Relaxed point defects in TiAl7 (Fm-3m)

Each is one defect in a periodic cell, named by the atoms that it adds and removes. Nearby atoms may have rearranged, and its site needn't be the most stable one. Unless it was free, the lattice is the bulk crystal's, which may come from another functional.

One interstitial H atom (Al28HTi4), relaxed in r2SCAN with the lattice free:
33
Lattice="-0.0683 0.0683 -8.0017 8.0017 -0.0683 0.0683 8.0017 -8.0017 -7.8651" pbc="T T T"
Al 7.94 -5.978 -13.884
Al 5.978 -5.978 -11.922
Al 9.975 -6.018 -11.877
Ti 7.966 -4.009 -11.896
Al 11.956 -4.025 -11.88
Al 7.984 -6.018 -9.887
Al 12.008 -6.009 -9.896
Al 5.978 -3.983 -9.928
Al 9.975 -4.028 -9.887
Al 7.94 -2.022 -9.928
H 11.067 -7.11 -8.795
Al 1.958 -1.952 -7.984
Al 9.966 -6.009 -7.854
Ti 3.986 -3.953 -7.943
Al 7.982 -4.025 -7.906
Al 5.997 -2.04 -7.938
Al 4.049 -0.092 -7.88
Ti 7.909 -0.029 -7.943
Al 13.978 -6.072 -7.848
Al 1.958 0.012 -6.02
Al 12.014 -6.072 -5.883
Al 10.003 -4.052 -5.882
Al 6.01 -4.029 -5.918
Al 7.985 -2.054 -5.918
Al 3.99 -2.04 -5.932
Al 5.997 -0.033 -5.932
Ti 3.986 -0.029 -4.019
Al 6.01 -2.054 -3.943
Al 10.003 -2.09 -3.92
Al 7.982 -0.066 -3.947
Al 4.013 -2.02 -1.969
Al 5.977 -0.056 -1.969
Al 1.964 -0.05 -2.031
